Relaxed structures from a DFT study of Cl on O's site next to a vacancy of O in ZrO2 (P21/c); on the O site with 4 Zr at a mean 2.21 Å and the O site with 3 Zr at a mean 2.09 Å

They can include metastable forms, forms that only their symmetry keeps from distorting, and reference structures, such as a clean host or a free molecule. Many lattices were held, and may come from another functional. Learned potentials proposed many of the starting structures, and made any amorphous part.

A supercell with the defect (1 Cl, 94 O and 48 Zr atoms, charge -2, net moment 1 μB), relaxed in HSE06:
143
Lattice="-4.2917 -10.4497 -5.2508 4.2917 -10.4497 5.2508 -11.1685 5.2249 5.2802" pbc="T T T"
Zr -3.376 -10.228 -3.733
O -4.958 -9.159 -2.777
O -4.497 -11.827 -2.489
O -4.539 -6.66 -2.506
O -7.783 -9.588 -1.852
O -2.618 -14.786 -1.819
O -2.639 -9.585 -1.826
O -2.798 -4.505 -1.748
Zr -6.049 -10.674 -1.539
Zr -6.108 -5.522 -1.501
Zr -8.982 -8.086 -1.094
Zr -3.822 -8.073 -1.105
Zr -3.775 -13.286 -1.037
O -2.101 -17.39 -0.808
O -7.243 -12.174 -0.82
O -2.092 -12.167 -0.789
O -7.283 -7.03 -0.765
O -2.075 -7.012 -0.808
O -12.428 -6.928 -0.772
O -0.173 -19.559 -0.148
O -5.404 -14.417 -0.11
O -0.202 -14.378 -0.133
O -10.556 -9.172 -0.107
O -5.382 -9.2 -0.131
O -0.223 -9.189 -0.117
O -10.565 -3.962 -0.088
O -5.57 -4.033 -0.054
O -0.239 -3.967 -0.091
O -4.927 -11.726 0.134
O -10.089 -6.496 0.147
O -4.917 -6.529 0.131
O -3.086 -13.982 0.829
O -8.218 -8.748 0.815
O -3.049 -8.725 0.805
O -13.353 -3.477 0.843
O -3.102 -3.476 0.836
O -8.272 -3.471 0.877
Zr -1.335 -18.049 1.098
Zr -6.477 -12.836 1.108
Zr -11.649 -7.61 1.126
Zr -6.496 -7.623 1.12
Zr -1.324 -7.632 1.115
Zr -6.533 -2.389 1.108
Zr -1.257 -12.875 1.205
Zr -1.343 -2.476 1.193
Zr -11.641 -2.358 1.162
Zr 0.935 -10.257 1.499
Zr -9.399 -10.225 1.55
Zr -4.209 -10.235 1.544
Zr -4.239 -4.992 1.518
Zr 0.915 -5.015 1.53
Zr -4.248 0.199 1.488
Zr -4.257 -15.458 1.552
Zr 0.866 -15.33 1.587
Zr -9.422 -5.004 1.563
O -7.69 -11.353 1.845
O -2.505 -11.318 1.795
O -7.683 -6.096 1.824
O -2.515 -6.113 1.825
O -2.515 -0.911 1.759
O -2.624 -16.672 1.856
O -12.836 -6.11 1.854
O -7.707 -0.867 1.86
O -0.967 -14.577 2.492
O -5.854 -14.331 2.512
O -10.959 -9.088 2.525
O -5.841 -9.113 2.504
O -0.631 -9.099 2.515
O -10.972 -3.863 2.545
O -5.812 -3.875 2.532
O -0.66 -3.904 2.534
O -5.816 1.32 2.506
O -5.354 -6.577 2.744
O -5.362 -1.344 2.726
O -5.394 -17.054 2.773
O -10.497 -11.756 2.767
O -5.361 -11.8 2.765
O -10.513 -6.559 2.774
O -0.188 -6.567 2.759
O -10.514 -1.323 2.793
O -8.647 -14.768 3.444
O -8.633 -9.569 3.433
O -3.511 -9.56 3.41
O 1.731 -9.584 3.424
O -3.493 -4.357 3.444
O -3.583 -14.859 3.488
O -8.652 -4.347 3.48
O -8.642 0.924 3.454
Zr -6.929 -15.887 3.748
Zr -1.725 -10.757 3.666
Zr -6.899 -10.645 3.737
Zr -1.764 -5.461 3.743
Zr -6.907 -5.432 3.731
Zr -12.156 -0.219 3.749
Zr -6.924 -0.202 3.72
Zr -12.058 -10.648 3.778
Zr -12.086 -5.467 3.786
Zr 0.071 -13.373 3.981
Cl 2.302 -12.453 3.983
Zr -4.658 -8.072 4.141
Zr -4.674 -2.828 4.139
Zr -4.692 -13.292 4.187
Zr -9.773 -13.192 4.193
Zr 0.483 -8.086 4.154
Zr -9.809 -8.047 4.189
Zr -9.845 -2.82 4.182
Zr -9.857 2.413 4.182
O -8.058 -6.973 4.408
O -8.113 -1.705 4.449
O -3.046 -12.176 4.517
O -8.087 -12.147 4.489
O -2.945 -6.964 4.454
O -6.218 -9.164 5.14
O -6.239 -3.933 5.135
O -1.064 -9.187 5.153
O -0.646 -11.749 5.317
O -10.949 -11.684 5.393
O -5.803 -11.695 5.412
O -10.89 -6.483 5.402
O -5.743 -6.465 5.358
O -0.631 -6.508 5.38
O -10.95 -1.265 5.411
O -5.777 -1.248 5.36
O -11.002 3.997 5.392
O 1.274 -8.775 6.018
O -8.971 -8.707 6.035
O -3.907 -3.48 6.04
O -3.913 -8.718 6.068
O -9.095 -3.389 6.098
O -9.093 1.749 6.08
Zr -7.331 -7.576 6.34
Zr -7.361 -2.343 6.331
Zr -2.185 -7.639 6.353
Zr -5.124 -10.204 6.807
Zr -5.055 -4.996 6.751
O -8.381 -5.913 6.921
O -8.53 -11.301 7.103
O -3.368 -6.092 7.067
O -8.513 -0.835 7.089
O -6.613 -3.794 7.741
O -6.677 -9.064 7.792
O -6.139 -6.511 8.001
Zr -7.595 -5.196 8.883

A supercell with the defect (1 Cl, 94 O and 48 Zr atoms, charge -2, net moment 3 μB), relaxed in HSE06:
143
Lattice="-4.2917 -10.4497 -5.2508 4.2917 -10.4497 5.2508 -11.1685 5.2249 5.2802" pbc="T T T"
Zr -3.43 -10.281 -3.69
O -4.96 -9.02 -2.705
O -4.487 -6.533 -2.485
O -7.858 -9.523 -1.868
O -2.612 -14.81 -1.83
O -2.62 -9.561 -1.82
O -2.643 -4.397 -1.802
Zr -5.985 -10.642 -1.453
Zr -6.058 -5.426 -1.515
Zr -3.89 -13.241 -1.196
Zr -8.974 -8.044 -1.076
Zr -3.805 -8.046 -1.097
O -2.068 -17.425 -0.842
O -2.102 -12.173 -0.829
O -7.298 -12.142 -0.804
O -12.364 -6.969 -0.808
O -2.079 -6.966 -0.803
O -7.246 -6.929 -0.781
O -0.237 -19.662 -0.11
O -5.437 -14.375 -0.114
O -0.229 -14.411 -0.116
O -10.513 -9.193 -0.059
O -5.36 -9.155 -0.07
O -0.224 -9.203 -0.121
O -10.539 -3.951 -0.107
O -0.142 -4.035 -0.147
O -5.371 -3.946 -0.11
O -4.907 -11.698 0.104
O -10.071 -6.477 0.148
O -4.917 -6.485 0.137
O -3.074 -13.937 0.788
O -8.192 -8.722 0.819
O -3.034 -8.735 0.801
O -13.379 -3.487 0.848
O -8.209 -3.505 0.81
O -3.046 -3.487 0.829
Zr -1.139 -2.648 1.044
Zr -1.371 -18.055 1.108
Zr -1.37 -12.854 1.072
Zr -6.494 -12.838 1.083
Zr -11.636 -7.618 1.122
Zr -6.487 -7.604 1.119
Zr -1.319 -7.624 1.113
Zr -11.662 -2.414 1.112
Zr -6.486 -2.384 1.104
Cl -2.306 -0.579 1.394
Zr 0.896 -15.46 1.536
Zr -4.244 -15.424 1.513
Zr 0.908 -10.254 1.529
Zr -4.241 -10.216 1.541
Zr -9.4 -4.998 1.55
Zr -4.235 -4.995 1.546
Zr -9.398 -10.229 1.551
Zr 0.966 -5.008 1.554
Zr -4.546 0.438 1.563
O -2.501 -16.503 1.821
O -7.678 -11.327 1.838
O -2.531 -11.345 1.827
O -12.829 -6.111 1.835
O -7.685 -6.108 1.848
O -2.543 -6.141 1.835
O -7.688 -0.897 1.837
O -5.816 -14.312 2.514
O -0.653 -14.314 2.509
O -10.957 -9.106 2.545
O -5.821 -9.102 2.525
O -0.652 -9.136 2.498
O -0.717 -4.061 2.525
O -10.966 -3.891 2.523
O -5.822 -3.875 2.512
O -6.089 1.389 2.632
O -5.356 -11.788 2.744
O -0.19 -11.803 2.743
O -0.195 -6.62 2.745
O -5.331 -16.98 2.764
O -10.489 -11.806 2.783
O -10.497 -6.574 2.776
O -5.365 -6.567 2.763
O -10.517 -1.371 2.759
O -5.381 -1.33 2.759
O -3.484 -14.767 3.431
O -3.495 -9.566 3.428
O -3.507 -4.345 3.446
O -8.642 -14.79 3.458
O -8.64 -9.565 3.454
O 1.652 -9.626 3.471
O -8.642 -4.346 3.457
O -8.691 0.819 3.452
Zr -6.908 -15.888 3.733
Zr -6.926 -10.677 3.738
Zr -1.764 -10.685 3.72
Zr -12.086 -5.457 3.746
Zr -1.766 -5.456 3.746
Zr -6.919 -5.445 3.747
Zr -12.065 -0.258 3.729
Zr -12.067 -10.669 3.754
Zr -6.938 -0.235 3.773
Zr 0.507 -13.278 4.147
Zr -9.774 2.384 4.147
Zr -9.843 -13.303 4.202
Zr -4.683 -13.277 4.158
Zr -9.834 -8.057 4.183
Zr -4.679 -8.062 4.174
Zr 0.492 -8.059 4.151
Zr -9.84 -2.842 4.191
Zr -4.674 -2.816 4.166
O 2.31 -12.348 4.291
O -8.118 -12.185 4.467
O -2.983 -12.169 4.458
O -8.109 -6.959 4.467
O -2.997 -6.942 4.468
O -8.129 -1.755 4.489
O -6.263 -9.186 5.142
O -1.203 -9.135 5.084
O -6.25 -3.963 5.154
O -10.945 -11.72 5.412
O -5.792 -11.721 5.378
O -0.669 -11.677 5.363
O -10.94 -6.507 5.399
O -5.79 -6.493 5.39
O -0.632 -6.454 5.357
O -10.931 -1.303 5.4
O -5.801 -1.275 5.406
O -10.876 3.905 5.388
O -8.986 1.688 6.022
O -9.079 -8.716 6.093
O -3.947 -8.728 6.07
O 1.142 -8.558 6.064
O -9.081 -3.505 6.105
O -3.933 -3.477 6.075
Zr -7.351 -7.622 6.375
Zr -2.191 -7.594 6.359
Zr -7.345 -2.414 6.386
Zr -5.11 -10.236 6.784
Zr -5.106 -5.003 6.799
O -8.54 -11.334 7.089
O -8.511 -6.085 7.07
O -3.382 -6.071 7.091
O -8.503 -0.899 7.102
O -6.683 -9.112 7.764
O -6.678 -3.896 7.793
O -6.188 -6.576 8.005
Zr -7.778 -5.492 9.014
